Relaxed point defects in YNpMg2Ni8 (R3m)

Each is one defect in a periodic cell, named by the atoms that it adds and removes. Nearby atoms may have rearranged, and its site needn't be the most stable one. Unless it was free, the lattice is the bulk crystal's, which may come from another functional.

One interstitial H atom (HMg2Ni8NpY, net moment 3 μB), relaxed in r2SCAN with the lattice free:
13
Lattice="-2.4795 -4.2958 0.0071 -4.9591 0 0 4.9591 2.8771 -8.079" pbc="T T T"
H 2.486 0.568 -7.38
Ni 0.007 -1.404 -6.521
Ni -1.177 0.723 -6.488
Ni 1.19 0.723 -6.488
Mg -2.473 -1.415 -5.06
Ni 0.007 0.007 -4.536
Np -4.953 -2.837 -4.004
Ni -2.473 -2.841 -2.538
Ni -3.696 -0.714 -2.545
Ni -1.25 -0.714 -2.545
Mg -4.953 -2.91 -0.978
Ni -2.473 -1.393 -0.59
Y -4.953 -0.063 -0.025
